Relaxed surfaces of PrBr2C12 (Immm)

Miller indices refer to the conventional cell with roughly a = 7.4 Å, b = 8.6 Å, c = 13.8 Å. A slab's termination, or an adsorbate's site, needn't be the most stable one. Unless it was free, the lattice is the bulk crystal's, which may come from another functional.

A (001) slab (8 Br, 48 C and 4 Pr atoms), relaxed in r2SCAN+rVV10 with the first 29 atoms held:
60
Lattice="7.4015 0 0 0 8.5132 0 0 0 26.5008" pbc="T T F"
C 0 0.715 12.03
C 2.467 0.704 12.03
C 4.934 0.704 12.03
C 1.229 1.415 12.03
C 3.701 1.4 12.03
C 6.172 1.415 12.03
C 1.218 2.829 12.03
C 3.701 2.819 12.03
C 6.183 2.829 12.03
C 0 3.543 12.03
C 2.447 3.542 12.03
C 4.955 3.542 12.03
C 0 4.971 12.03
C 2.447 4.971 12.03
C 4.955 4.971 12.03
C 1.218 5.685 12.03
C 3.701 5.694 12.03
C 6.183 5.685 12.03
C 1.229 7.098 12.03
C 3.701 7.113 12.03
C 6.172 7.098 12.03
C 0 7.798 12.03
C 2.467 7.809 12.03
C 4.934 7.809 12.03
Pr 3.701 4.257 14.471
Br 1.85 2.128 15.375
Br 5.551 2.128 15.375
Br 1.85 6.385 15.375
Br 5.551 6.385 15.375
Br 1.857 2.138 8.601
Br 5.545 2.138 8.601
Br 1.857 6.375 8.601
Br 5.545 6.375 8.601
Pr 0 0 9.454
Pr 3.701 4.257 9.624
Pr 0 0 16.23
C 1.241 0.712 18.732
C 6.16 0.712 18.732
C 0 1.428 18.718
C 0 2.846 18.736
C 0 5.667 18.736
C 0 7.085 18.718
C 1.241 7.801 18.732
C 6.16 7.801 18.732
C 3.701 0.711 18.77
C 2.474 1.423 18.764
C 4.927 1.423 18.764
C 2.469 2.839 18.772
C 4.932 2.839 18.772
C 1.235 3.55 18.757
C 3.701 3.545 18.775
C 6.167 3.55 18.757
C 1.235 4.964 18.757
C 3.701 4.968 18.775
C 6.167 4.964 18.757
C 2.469 5.674 18.772
C 4.932 5.674 18.772
C 2.474 7.09 18.764
C 4.927 7.09 18.764
C 3.701 7.802 18.77

A (112) slab (12 Br, 72 C and 6 Pr atoms), relaxed in r2SCAN+rVV10 with the first 36 atoms held:
90
Lattice="8.7513 0 0 1.0109 11.2354 0 0 0 28.0643" pbc="T T F"
C 0.853 6.128 11.708
C 1.194 9.852 11.702
Br 4.376 0 12.069
C 0.337 3.751 12.069
Br 4.881 5.618 12.069
C 0.674 7.485 12.068
C 8.568 1.384 12.435
C 8.909 5.107 12.429
C 8.396 2.749 12.787
C 9.063 10.209 12.793
C 8.556 7.84 13.143
C 7.874 0.364 13.155
C 8.049 5.464 13.494
C 8.373 9.196 13.507
Pr 2.877 11.067 13.633
C 7.534 3.089 13.853
C 7.871 6.834 13.853
C 7.007 0.71 14.226
Br 2.811 2.579 14.213
C 7.366 4.447 14.199
Br 3.316 8.196 14.213
C 6.839 2.069 14.572
C 7.513 9.559 14.573
Pr 3.755 5.325 14.792
C 7.011 7.197 14.918
C 7.335 10.929 14.932
C 6.499 4.794 15.27
C 6.827 8.553 15.282
C 5.976 2.408 15.638
C 6.32 6.184 15.633
C 5.464 0.05 15.996
C 5.804 3.774 15.99
C 5.284 1.407 16.356
Br 1.246 5.157 16.357
C 5.958 8.908 16.357
Br 1.751 10.775 16.357
Br 7.93 0.122 7.286
Br 8.366 5.347 7.457
C 3.936 1.577 8.316
C 4.721 10.096 8.26
C 3.327 0.174 8.351
C 4.315 7.505 8.533
C 4.03 8.891 8.694
C 3.798 5.048 8.784
C 3.064 2.524 8.929
C 3.472 6.453 9.025
Pr 5.933 0.242 9.118
Pr 6.201 5.784 9.075
C 2.172 0.36 9.182
C 2.972 4.006 9.265
C 2.041 1.705 9.53
C 2.914 9.187 9.578
C 2.59 10.542 9.848
C 2.428 6.793 9.946
Br 7.184 8.551 9.861
Br 6.509 2.915 10.103
C 1.949 4.387 10.262
C 2.217 8.154 10.26
C 1.251 2.065 10.598
C 1.738 5.762 10.63
C 1.767 10.894 10.939
C 1.187 3.422 10.988
C 0.599 1.03 11.312
C 1.356 8.493 11.339
C 5.521 6.523 16.734
C 5.799 10.269 16.73
C 4.952 4.112 17.08
C 5.358 7.882 17.098
C 4.366 1.768 17.424
C 4.877 5.487 17.468
C 4.178 3.139 17.79
C 4.928 10.615 17.803
C 3.639 0.748 18.118
C 4.55 8.222 18.187
C 4.07 5.853 18.521
C 4.277 9.569 18.491
C 3.185 3.508 18.809
C 3.89 7.195 18.861
C 2.56 1.084 19.026
Br 8.013 7.483 18.993
Pr 0.533 4.334 19.142
Pr 9.278 10.234 19.071
C 3.111 5.019 19.184
C 2.3 2.509 19.299
Br 7.368 1.899 19.4
C 3.186 9.833 19.367
C 2.762 11.203 19.525
C 2.739 7.352 19.683
C 2.21 5.909 19.875
C 2.317 8.71 19.852

A (013) slab (12 Br, 72 C and 6 Pr atoms), relaxed in r2SCAN+rVV10 with the first 32 atoms held:
90
Lattice="7.4015 0 0 3.7007 14.4166 0 0 0 27.4135" pbc="T T F"
Br 1.85 0.997 11.731
Br 5.551 0.997 11.731
C 2.447 8.838 12.063
C 4.955 8.838 12.063
C 7.401 8.838 12.063
C 3.701 9.479 12.398
C 6.183 9.471 12.394
C 8.62 9.471 12.394
C 6.172 10.722 13.05
C 8.631 10.722 13.05
C 3.701 10.736 13.057
C 7.401 11.343 13.375
C 4.934 11.352 13.38
C 9.869 11.352 13.38
Pr 7.401 2.463 13.52
Br 1.85 4.768 13.707
Br 5.551 4.768 13.707
Pr 3.701 7.073 13.894
C 4.934 12.6 14.034
C 7.401 12.609 14.039
C 9.869 12.6 14.034
C 3.701 13.216 14.357
C 6.172 13.23 14.364
C 8.631 13.23 14.364
C 2.482 0.065 15.02
C 4.919 0.065 15.02
C 7.401 0.057 15.015
C 1.254 0.697 15.351
C 3.701 0.697 15.351
C 6.148 0.697 15.351
Br 5.551 8.538 15.682
Br 9.252 8.538 15.682
Br 4.406 8.372 7.66
C 7.399 1.185 8.362
C 2.491 1.163 8.508
C 4.91 1.158 8.494
C 1.235 1.843 8.529
C 6.162 1.846 8.524
C 3.701 1.906 8.608
C 1.236 3.233 8.955
C 6.164 3.234 8.955
C 3.7 3.278 8.99
Br 8.28 11.039 9.122
C 2.461 3.906 9.245
C 4.94 3.907 9.246
C 7.4 3.881 9.234
Pr 3.434 9.888 9.677
Br 4.728 12.349 9.754
Pr 7.399 13.896 9.821
C 2.461 5.173 9.882
C 4.94 5.173 9.885
C 7.4 5.162 9.874
C 3.7 5.772 10.24
C 6.173 5.787 10.225
C 8.628 5.788 10.219
C 8.622 7.009 10.944
C 3.7 6.984 10.976
C 6.179 7.006 10.955
C 2.452 7.606 11.325
C 4.949 7.606 11.334
C 7.399 7.617 11.327
C 1.249 1.929 16.079
C 3.699 1.918 16.087
C 6.153 1.929 16.089
C 7.401 2.551 16.437
C 2.478 2.529 16.458
C 4.921 2.526 16.47
C 2.473 3.749 17.188
C 4.928 3.747 17.195
C 7.401 3.764 17.174
C 1.24 4.363 17.528
C 3.699 4.373 17.539
C 6.162 4.362 17.531
Pr 7.399 10.056 17.592
Br 4.728 11.602 17.66
Pr 10.836 14.064 17.737
C 6.162 5.63 18.168
C 8.64 5.628 18.168
C 3.7 5.654 18.18
Br 8.28 12.913 18.291
C 7.401 6.257 18.423
C 2.463 6.301 18.459
C 4.936 6.302 18.458
C 7.402 7.629 18.806
C 2.462 7.689 18.89
C 4.936 7.692 18.885
C 6.192 8.372 18.906
C 8.61 8.377 18.919
C 3.698 8.35 19.051
Br 0.705 1.163 19.753

A (103) slab (12 Br, 72 C and 6 Pr atoms), relaxed in r2SCAN+rVV10 with the first 36 atoms held:
90
Lattice="8.5132 0 0 -4.2566 12.9626 0 0 0 27.0215" pbc="T T F"
Br 2.128 0.142 11.601
Br 6.385 0.142 11.601
C -1.4 6.623 11.601
C 1.4 6.623 11.601
C 2.819 6.623 11.601
C 5.694 6.623 11.601
C 3.542 5.549 12.248
C 4.971 5.549 12.248
C -0.704 5.567 12.237
C 0.704 5.567 12.237
C -1.415 4.507 12.876
C 1.415 4.507 12.876
C 2.829 4.497 12.882
C 5.685 4.497 12.882
Pr 0 11.987 13.33
C -0.715 3.454 13.511
C 0.715 3.454 13.511
C 3.543 3.454 13.511
C 4.971 3.454 13.511
Br -2.128 9.935 13.511
Br 2.128 9.935 13.511
Pr 4.257 7.884 13.691
C 1.415 2.401 14.145
C 2.829 2.41 14.14
C 5.685 2.41 14.14
C 7.098 2.401 14.145
C 0.704 1.341 14.784
C 7.809 1.341 14.784
C 3.542 1.358 14.774
C 4.971 1.358 14.774
C 1.4 0.284 15.421
C 2.819 0.284 15.421
C 5.694 0.284 15.421
C 7.113 0.284 15.421
Br -2.128 6.766 15.421
Br 2.128 6.766 15.421
Br 8.044 1.377 6.869
C 2.738 12.756 7.718
C 5.682 0.007 7.833
C 3.591 11.747 8.233
C -3.533 11.8 8.257
C 0.681 11.873 8.42
C -0.716 11.934 8.486
Pr 1.979 0.867 8.748
C 1.418 10.741 8.92
C 2.832 10.703 8.873
C -2.845 10.759 8.916
Br 3.814 3.433 9.022
C -1.4 10.798 8.981
Pr 6.157 1.889 9.321
C 3.548 9.677 9.533
C 4.968 9.694 9.548
C -0.708 9.72 9.592
C 0.714 9.704 9.578
Br 0.119 3.154 9.915
C -2.834 8.674 10.232
C -1.417 8.674 10.239
C 1.422 8.662 10.226
C 2.834 8.66 10.217
C 0.705 7.646 10.914
C 3.545 7.646 10.913
C -0.705 7.65 10.916
C 4.97 7.65 10.914
C -3.552 12.22 16.106
C -0.714 12.22 16.108
C 0.712 12.224 16.109
C 3.551 12.224 16.107
C -2.84 11.196 16.782
C -1.423 11.196 16.79
C 1.423 11.21 16.804
C 2.835 11.208 16.795
Br -0.125 3.751 17.106
C 3.543 10.165 17.443
C 4.965 10.151 17.429
C -0.712 10.176 17.473
C 0.708 10.193 17.488
Pr 2.352 5.014 17.695
Br 4.695 3.469 17.985
C -2.856 9.073 18.041
C -1.411 9.111 18.105
C 2.839 9.128 18.1
C 1.424 9.165 18.146
Pr -1.984 6.04 18.276
C 4.973 7.937 18.536
C 3.576 7.996 18.599
C -0.724 8.068 18.762
C 0.666 8.121 18.785
C 2.832 6.897 19.184
C 1.519 7.111 19.299
Br 0.469 5.528 20.149

A (114) slab (16 Br, 96 C and 8 Pr atoms), relaxed in r2SCAN+rVV10 with the first 49 atoms held:
120
Lattice="11.2808 0 0 4.072 13.0218 0 0 0 28.4749" pbc="T T F"
Br 2.82 1.719 12.085
Br 8.461 1.719 12.085
C 2.982 8.231 12.085
C 6.731 8.229 12.086
C 5.396 7.827 12.326
C 9.135 7.82 12.331
C 7.79 7.427 12.566
C 11.581 7.421 12.57
C 2.706 7.029 12.804
C 10.213 7.016 12.812
Pr 5.64 2.184 12.861
C 5.118 6.638 13.039
C 12.652 6.622 13.048
C 3.769 6.236 13.279
C 7.53 6.236 13.279
C 6.191 5.849 13.511
C 9.946 5.819 13.529
Br 4.464 12.345 13.52
Br 10.104 12.345 13.52
C 8.607 5.432 13.761
C 12.368 5.432 13.761
C 3.485 5.046 13.992
C 11.019 5.03 14.001
C 2.15 4.639 14.236
C 5.924 4.652 14.228
Pr 10.497 9.484 14.18
C 4.556 4.247 14.471
C 8.347 4.241 14.474
C 7.002 3.848 14.71
C 10.741 3.841 14.714
C 1.874 3.437 14.956
C 9.406 3.439 14.955
Br 7.676 9.949 14.955
Br 13.317 9.949 14.955
C 4.279 3.028 15.201
C 11.82 3.036 15.196
C 2.934 2.635 15.436
C 6.725 2.629 15.44
C 5.357 2.224 15.682
C 9.131 2.237 15.674
Pr 4.856 10.414 15.731
C 7.796 1.83 15.918
C 11.542 1.846 15.909
C 2.673 1.444 16.15
C 10.194 1.445 16.149
C 5.089 1.027 16.399
C 1.335 1.057 16.381
Br 5.248 7.553 16.39
Br 10.889 7.553 16.39
Br 11.157 8.554 7.449
Br 2.798 6.645 8.981
Br 8.092 6.717 8.95
C 11.547 12.943 9.384
C 10.368 12.591 9.539
Pr 11.008 7.086 9.706
C 12.744 12.305 9.749
C 14.059 12.792 9.767
Pr 5.44 6.651 10.063
C 9.935 11.407 10.14
C 3.803 11.874 10.1
C 7.551 11.944 10.1
C 5.119 12.404 10.089
Br 11.167 4.234 10.17
C 12.405 11.015 10.346
C 6.214 11.532 10.292
Br 5.616 3.863 10.43
C 8.58 11.055 10.409
C 3.52 10.567 10.598
C 11.049 10.618 10.563
C 5.937 10.211 10.832
C 13.466 10.184 10.812
C 4.595 9.774 11.042
Pr 11.309 1.368 11.115
C 8.336 9.827 11.103
C 6.999 9.417 11.326
C 10.772 9.419 11.309
C 9.41 9.029 11.574
C 13.202 9.001 11.555
C 4.316 8.607 11.808
C 11.857 8.625 11.811
C 3.746 0.651 16.645
C 7.511 0.662 16.667
C 6.166 0.27 16.91
C 9.917 0.271 16.893
C 5.133 12.901 17.132
C 12.65 12.909 17.169
C 7.554 12.498 17.389
C 15.062 12.507 17.383
C 6.207 12.106 17.629
C 9.963 12.117 17.65
C 8.623 11.712 17.882
C 12.375 11.738 17.929
Br 8.529 4.515 18.122
C 11.031 11.336 18.155
C 14.787 11.331 18.154
Br 3.497 4.824 18.292
C 5.938 10.908 18.366
C 13.442 10.955 18.423
C 4.577 10.529 18.632
C 8.357 10.49 18.564
Pr 6.255 6.096 18.7
Pr 11.471 5.399 18.764
C 7.014 10.096 18.795
C 10.752 10.118 18.827
C 9.415 9.653 18.99
C 13.163 9.753 19.128
C 11.825 9.325 19.275
C 9.139 8.295 19.437
C 4.302 9.351 19.398
C 6.771 8.85 19.457
Br 11.547 2.729 19.585
C 10.24 7.424 19.648
C 7.779 7.876 19.613
C 2.951 8.946 19.61
C 11.542 8 19.731
C 5.414 8.574 19.847
C 12.579 7.125 20.145
C 2.587 7.644 20.212
C 3.805 7.139 20.636
C 5.032 7.389 20.556

A (013) slab (12 Br, 72 C and 6 Pr atoms), relaxed in r2SCAN+rVV10 with the first 35 atoms held:
90
Lattice="7.4015 0 0 3.7007 14.4166 0 0 0 27.0821" pbc="T T F"
C 3.701 6.908 11.4
C 6.148 6.908 11.4
C 8.655 6.908 11.4
Br 1.85 0.332 11.731
Br 5.551 0.332 11.731
C 3.701 8.173 12.063
C 6.148 8.173 12.063
C 8.655 8.173 12.063
C 2.482 8.806 12.394
C 4.919 8.806 12.394
C 7.401 8.814 12.398
C 4.93 10.058 13.05
C 9.873 10.058 13.05
C 7.401 10.071 13.057
C 3.701 10.678 13.375
C 6.168 10.687 13.38
C 8.635 10.687 13.38
Pr 3.701 1.798 13.52
Br 1.85 4.103 13.707
Br 5.551 4.103 13.707
Pr 7.401 6.408 13.894
C 3.701 11.944 14.039
C 6.168 11.935 14.034
C 8.635 11.935 14.034
C 4.93 12.565 14.364
C 7.401 12.551 14.357
C 9.873 12.565 14.364
C 4.919 13.816 15.02
C 7.401 13.808 15.015
C 9.884 13.816 15.02
C 2.447 0.032 15.351
C 4.955 0.032 15.351
C 7.401 0.032 15.351
Br 5.551 7.873 15.682
Br 9.252 7.873 15.682
Br 5.501 7.854 7.761
Br 9.302 7.854 7.761
Pr 7.401 9.786 7.911
C 3.701 0.552 8.264
C 1.21 0.527 8.408
C 6.192 0.527 8.408
C 2.463 1.21 8.459
C 4.938 1.21 8.459
C 7.401 1.273 8.537
C 2.464 2.58 8.943
C 4.937 2.58 8.943
C 7.401 2.628 8.974
C 3.701 3.215 9.249
C 1.239 3.245 9.256
C 6.162 3.245 9.256
Br 5.604 11.071 9.783
Br 9.199 11.071 9.783
Pr 3.701 13.308 9.83
C 1.239 4.489 9.937
C 3.701 4.47 9.936
C 6.162 4.489 9.937
C 2.474 5.086 10.3
C 4.928 5.086 10.3
C 7.401 5.086 10.301
C 2.481 6.295 11.036
C 4.92 6.295 11.036
C 7.401 6.302 11.037
C 2.449 1.274 16.092
C 4.952 1.274 16.092
C 7.401 1.26 16.102
C 1.217 1.864 16.487
C 3.701 1.879 16.482
C 6.184 1.864 16.487
C 1.226 3.082 17.226
C 3.701 3.092 17.229
C 6.176 3.082 17.226
C 2.46 3.695 17.573
C 4.942 3.695 17.573
C 7.401 3.706 17.574
Pr 3.701 9.372 17.573
Pr 7.401 13.713 17.602
C 2.461 4.965 18.205
C 4.94 4.965 18.205
C 7.401 4.992 18.212
Br 5.463 11.797 18.234
Br 9.34 11.797 18.234
C 3.701 5.594 18.459
C 6.166 5.642 18.487
C 8.637 5.642 18.487
C 3.701 6.971 18.829
C 6.166 7.036 18.898
C 8.637 7.036 18.898
C 2.49 7.717 18.921
C 4.911 7.717 18.921
C 7.401 7.709 19.04

A (011) slab (8 Br, 48 C and 4 Pr atoms), relaxed in r2SCAN+rVV10:
60
Lattice="7.4015 0 0 3.7007 7.9303 0 0 0 29.9258" pbc="T T F"
Br 3.642 3.777 7.333
C 1.138 0.023 8.715
C 3.627 0.065 8.663
C 9.819 7.927 8.746
C 2.389 0.613 9.061
C 4.866 0.584 9.09
C 7.328 0.641 9.141
Pr 3.66 5.827 9.131
C 2.392 1.627 10.095
C 4.864 1.614 10.109
C 7.328 1.669 10.126
C 3.628 2.037 10.669
C 1.166 2.078 10.67
C 6.09 2.069 10.679
Br 5.854 6.181 11.328
C 3.629 2.811 11.873
C 6.09 2.82 11.878
C 8.569 2.834 11.869
Br 9.645 6.682 11.973
C 2.4 3.169 12.489
C 4.857 3.165 12.492
C 7.33 3.172 12.476
Pr 7.368 6.776 13.637
C 2.409 3.849 13.732
C 4.85 3.87 13.721
C 7.33 3.863 13.716
C 3.63 4.214 14.348
C 6.08 4.22 14.337
C 8.58 4.203 14.346
Br 1.312 0.384 14.542
Br 5.013 0.825 15.383
C 3.63 4.925 15.578
C 6.08 4.919 15.589
C 8.58 4.936 15.58
C 4.85 5.269 16.205
C 7.33 5.276 16.21
C 9.81 5.29 16.194
Pr 7.368 2.363 16.289
C 4.857 5.974 17.434
C 7.33 5.967 17.449
C 9.802 5.97 17.437
Br 2.244 2.457 17.953
C 6.09 6.319 18.047
C 3.629 6.328 18.053
C 8.569 6.305 18.057
Br 5.854 2.958 18.598
C 6.09 7.07 19.247
C 3.628 7.102 19.256
C 8.568 7.061 19.256
C 4.864 7.525 19.817
C 7.328 7.47 19.799
C 9.794 7.512 19.831
C 1.165 0.625 20.836
C 3.627 0.568 20.785
Pr 3.66 3.312 20.795
C 6.09 0.596 20.864
C 2.417 1.212 21.179
C 4.839 1.186 21.211
C 7.327 1.144 21.263
Br 3.642 5.362 22.593

A (011) slab (12 Br, 72 C and 6 Pr atoms), relaxed in r2SCAN+rVV10:
90
Lattice="7.4015 0 0 3.7007 7.9303 0 0 0 37.1087" pbc="T T F"
Br 3.734 3.798 7.382
C 3.648 0.024 8.711
C 4.859 7.907 8.762
C 9.841 7.876 8.797
C 4.889 0.545 9.124
C 2.409 0.578 9.09
C 7.349 0.603 9.174
Pr 3.69 5.793 9.235
C 2.413 1.618 10.099
C 4.886 1.603 10.114
C 7.349 1.659 10.13
C 3.649 2.04 10.664
C 1.187 2.08 10.665
C 6.111 2.072 10.673
Br 5.827 6.301 11.48
C 3.65 2.833 11.856
C 6.112 2.844 11.86
C 8.589 2.855 11.852
Br 9.65 6.793 12.101
C 2.421 3.199 12.468
C 4.879 3.193 12.472
C 7.351 3.199 12.456
C 2.43 3.888 13.706
C 4.871 3.903 13.697
C 7.35 3.894 13.693
Pr 7.381 6.876 13.758
C 8.601 4.244 14.319
C 3.65 4.255 14.319
C 6.101 4.256 14.311
Br 1.369 0.57 14.737
Br 5.03 1.009 15.511
C 3.651 4.989 15.539
C 8.603 5.001 15.534
C 6.1 4.971 15.552
C 9.833 5.38 16.139
C 4.87 5.344 16.161
C 7.352 5.36 16.164
Pr 7.344 2.566 16.335
C 4.879 6.098 17.357
C 7.352 6.109 17.369
C 9.823 6.11 17.35
C 3.651 6.476 17.948
C 6.116 6.481 17.958
C 8.587 6.479 17.959
Br 2.213 2.673 18.206
Br 5.914 3.105 18.903
C 8.587 7.229 19.15
C 3.651 7.233 19.16
C 6.116 7.228 19.15
C 7.352 7.6 19.74
C 4.879 7.61 19.752
C 9.823 7.598 19.758
Pr 3.644 3.212 20.774
C 1.169 0.434 20.948
C 3.651 0.418 20.945
C 6.132 0.398 20.97
C 2.399 0.807 21.557
C 4.902 0.777 21.574
C 7.351 0.789 21.57
Br 8.731 4.769 21.598
Br 5.07 5.208 22.371
C 2.401 1.522 22.798
C 4.9 1.534 22.789
C 7.351 1.523 22.79
C 1.17 1.875 23.411
C 3.65 1.884 23.416
C 6.131 1.89 23.403
Pr 7.381 6.833 23.351
C 6.122 2.58 24.64
C 8.58 2.585 24.637
C 3.65 2.579 24.652
Br 9.65 6.915 25.008
C 2.411 2.934 25.249
C 4.888 2.923 25.257
C 7.351 2.945 25.253
Br 5.827 7.407 25.629
C 2.411 3.706 26.436
C 4.888 3.698 26.444
C 7.35 3.738 26.445
C 3.648 4.119 26.979
C 6.114 4.16 27.01
C 8.586 4.175 26.994
C 3.648 5.175 27.935
Pr 11.091 7.916 27.873
C 6.11 5.201 28.019
C 8.59 5.233 27.984
C 4.859 5.801 28.347
C 9.841 5.832 28.311
C 7.349 5.754 28.398
Br 7.435 1.98 29.727

A (123) slab (16 Br, 96 C and 8 Pr atoms), relaxed in r2SCAN+rVV10 with the first 48 atoms held:
120
Lattice="8.7513 0 0 -2.1191 16.9443 0 0 0 26.6059" pbc="T T F"
C -0.264 2.512 11.243
C -0.432 3.915 11.235
C -0.772 6.727 11.221
C -0.95 8.164 11.219
C -1.313 10.983 11.231
C -1.492 12.386 11.235
C -1.845 15.211 11.235
C -2.028 16.615 11.244
C 7.982 0.291 12.183
C 7.805 1.708 12.183
C 7.457 4.513 12.18
C 7.285 5.923 12.175
Br 2.726 7.354 12.179
C 6.919 8.786 12.184
C 6.747 10.196 12.179
C 6.399 13.001 12.175
C 6.221 14.417 12.176
Br 1.667 15.826 12.179
C 6.944 2.322 13.123
C 6.765 3.725 13.128
C 6.403 6.545 13.139
C 6.224 7.981 13.138
C 5.884 10.794 13.124
C 5.716 12.196 13.115
C 5.361 15.038 13.115
C 5.178 16.442 13.124
Pr 2.105 13.195 13.466
Br 2.221 1.919 13.601
Br 1.161 10.392 13.601
Pr 0.217 7.588 13.735
C 6.428 0.113 14.074
C 6.249 1.517 14.079
C 5.896 4.341 14.078
C 5.713 5.745 14.087
C 5.358 8.587 14.087
C 5.19 9.989 14.078
C 4.85 12.802 14.064
C 4.671 14.239 14.062
C 5.388 2.131 15.018
C 5.211 3.548 15.019
Br 0.656 4.957 15.023
C 4.852 6.366 15.026
C 4.675 7.782 15.027
C 4.327 10.587 15.023
C 4.155 11.997 15.018
Br -0.404 13.429 15.023
C 3.789 14.86 15.027
C 3.617 16.271 15.022
Br 4.931 13.895 7.431
Pr 3.256 11.44 7.861
Br 5.719 6.284 7.998
C 1.682 4.983 8.394
C 1.614 6.271 8.395
C 2.331 0.758 8.514
C 2.159 2.015 8.476
C 1.635 9.231 8.682
C 1.322 10.569 8.683
C 0.903 14.786 8.736
C 1.158 13.429 8.772
Br 5.358 9.856 8.922
C 1.24 2.714 9.297
C 1.043 4.104 9.272
C 0.756 6.956 9.311
Pr 3.608 7.49 9.319
C 0.713 8.381 9.402
C 0.311 11.178 9.44
C 0.193 12.595 9.444
Pr 3.135 14.966 9.396
C -0.209 15.379 9.394
C -0.434 16.778 9.359
Br 5.778 0.917 9.478
C 0.211 4.72 10.244
C 0.053 6.13 10.239
C 0.774 0.469 10.283
C 0.574 1.89 10.265
C -0.22 8.968 10.306
C -0.422 10.377 10.323
C -0.768 13.19 10.302
C -0.969 14.597 10.29
Pr 3.37 1.727 10.907
Br 4.182 4.366 10.863
Br 3.375 12.393 10.939
C 4.72 1.333 15.974
C 4.359 4.163 15.97
C 4.193 5.568 15.991
C 3.842 8.394 16
C 3.664 9.796 15.998
C 3.271 12.619 15.985
C 3.118 14.049 16.004
C 2.774 16.876 15.984
Br -0.721 8.447 16.176
Pr 0.917 2.42 16.405
Pr 5.952 13.804 16.516
Br 6.574 16.575 16.743
C 3.858 1.946 16.927
C 3.682 3.357 16.924
C 3.377 6.184 16.983
C 3.204 7.59 16.989
C 2.818 10.413 16.971
C 2.61 11.815 16.963
C 2.279 14.664 16.978
C 2.103 16.073 16.954
Br 7.397 3.144 17.73
C 3.156 1.134 17.872
C 2.839 3.977 17.909
C 1.772 12.451 17.929
C 1.6 13.843 17.931
C 1.229 16.695 17.891
C 2.715 5.369 17.95
C 2.378 8.217 17.974
C 2.182 9.598 17.957
C 2.258 1.819 18.718
Br 5.854 12.271 18.73
C 2.171 3.085 18.76
C 1.381 10.334 18.818
C 1.192 11.551 18.817
C 0.778 14.568 18.79
C 0.619 15.799 18.763
C 1.943 6.087 18.854
C 1.813 7.315 18.865

A (121) slab (12 Br, 72 C and 6 Pr atoms), relaxed in r2SCAN+rVV10 with the first 30 atoms held:
90
Lattice="8.7513 0 0 1.6494 13.5435 0 0 0 25.5883" pbc="T T F"
Br 4.376 0 11.343
C 0.878 1.145 11.349
C 1.744 2.271 11.343
C 3.467 4.512 11.338
C 4.336 5.644 11.339
Br 0.825 6.772 11.343
C 6.065 7.899 11.347
C 6.934 9.032 11.348
C 8.656 11.272 11.343
C 9.523 12.398 11.337
Pr 3.516 12.11 11.992
C 0.183 0.781 12.542
C 1.912 3.025 12.525
C 2.775 4.143 12.514
C 4.519 6.415 12.513
C 5.379 7.54 12.524
C 7.113 9.797 12.524
C 7.973 10.92 12.53
C 9.702 13.177 12.544
Br 5.941 2.843 13.122
Br 2.39 9.615 13.122
C 0.355 1.543 13.729
C 1.218 2.661 13.718
C 2.947 4.905 13.701
C 3.829 6.053 13.699
C 5.557 8.31 13.713
C 6.417 9.432 13.719
C 8.151 11.69 13.719
C 9.011 12.815 13.73
Pr 1.263 7.12 14.251
Br 2.251 6.276 6.522
C 2.856 2.427 7.831
C 3.594 3.417 7.852
C 5.617 5.703 7.87
C 6.534 6.598 7.886
C 8.41 8.816 7.94
C 9.097 9.9 7.936
C 2.005 12.477 7.875
C 2.736 13.472 7.86
Br 6.086 0.911 7.96
Pr 9.048 6.335 8.4
C 1.357 0.779 8.929
C 2.186 1.906 8.933
C 3.94 4.212 8.934
C 4.837 5.283 8.947
C 10.021 11.972 8.941
C 6.593 7.51 8.994
C 7.481 8.588 9.007
C 9.243 10.81 8.98
Br 7.937 3.9 9.786
Br 4.209 10.525 9.876
C 0.67 0.387 10.125
C 2.403 2.653 10.136
C 3.27 3.781 10.138
C 10.199 12.776 10.121
C 5.029 6.016 10.16
C 5.876 7.147 10.165
C 7.635 9.385 10.174
C 8.522 10.482 10.174
Pr 6.715 1.427 10.523
Br 4.542 13.211 14.505
C 8.574 1.027 14.95
C 1.531 3.297 14.949
C 2.366 4.449 14.937
C 4.02 6.823 14.926
C 4.85 7.986 14.901
C 6.506 10.281 14.871
C 7.421 11.372 14.885
C 9.345 13.451 14.945
Br 7.65 5.592 15.299
Pr 5.143 4.241 15.435
C 4.954 8.859 16.046
C 5.678 10.064 16.002
C 7.606 12.12 16.088
C 0.303 1.561 16.184
C 1.103 2.708 16.185
C 2.656 5.143 16.194
C 3.377 6.382 16.16
C 8.743 12.977 16.161
Br 9.347 8.765 16.323
C 5.549 11.135 16.943
C 6.551 12.067 17.028
C 4.242 8.31 17.107
Br 4.936 2.017 17.156
C 3.65 7.226 17.246
C 8.752 0.759 17.337
C 1.675 3.311 17.328
C 2.183 4.474 17.33
C 9.389 13.534 17.261
Pr 4.52 13.295 17.352
